Relaxed structures: Im-3m K(100) on Fm-3m MgO(100)

4 cells of K(100) on 13 of MgO(100), with [010] along [015]; the film is strained by +0.6% and +0.6% in the plane and −0.1% along its normal. The learned potential PET-MAD placed the film on the substrate, for up to three pairs of terminations. DFT then relaxed up to 6 Å on each side of the interface, with the rest of the substrate held and the rest of the film rigid, and the same atoms of each slab alone.

The strained slab of Im-3m K(100) alone (K20), relaxed in r2SCAN+rVV10:
20
Lattice="-8.8772 -5.9181 0 5.9181 -8.8772 0 0 0 24" pbc="T T F"
K -0.774 -11.159 6.705
K 3.677 -8.169 6.706
K -3.75 -6.694 6.717
K 0.713 -3.751 6.72
K -4.479 -10.403 9.403
K -0.049 -7.45 9.388
K -7.447 -5.959 9.403
K -3 -2.991 9.396
K -0.79 -11.131 12.005
K 3.649 -8.172 12.005
K -3.749 -6.692 12.005
K 0.69 -3.733 12.005
K -4.488 -10.396 14.649
K -0.049 -7.437 14.649
K -7.447 -5.957 14.649
K -3.008 -2.998 14.649
K -0.789 -11.132 17.295
K 3.65 -8.173 17.295
K -3.748 -6.693 17.295
K 0.691 -3.734 17.295
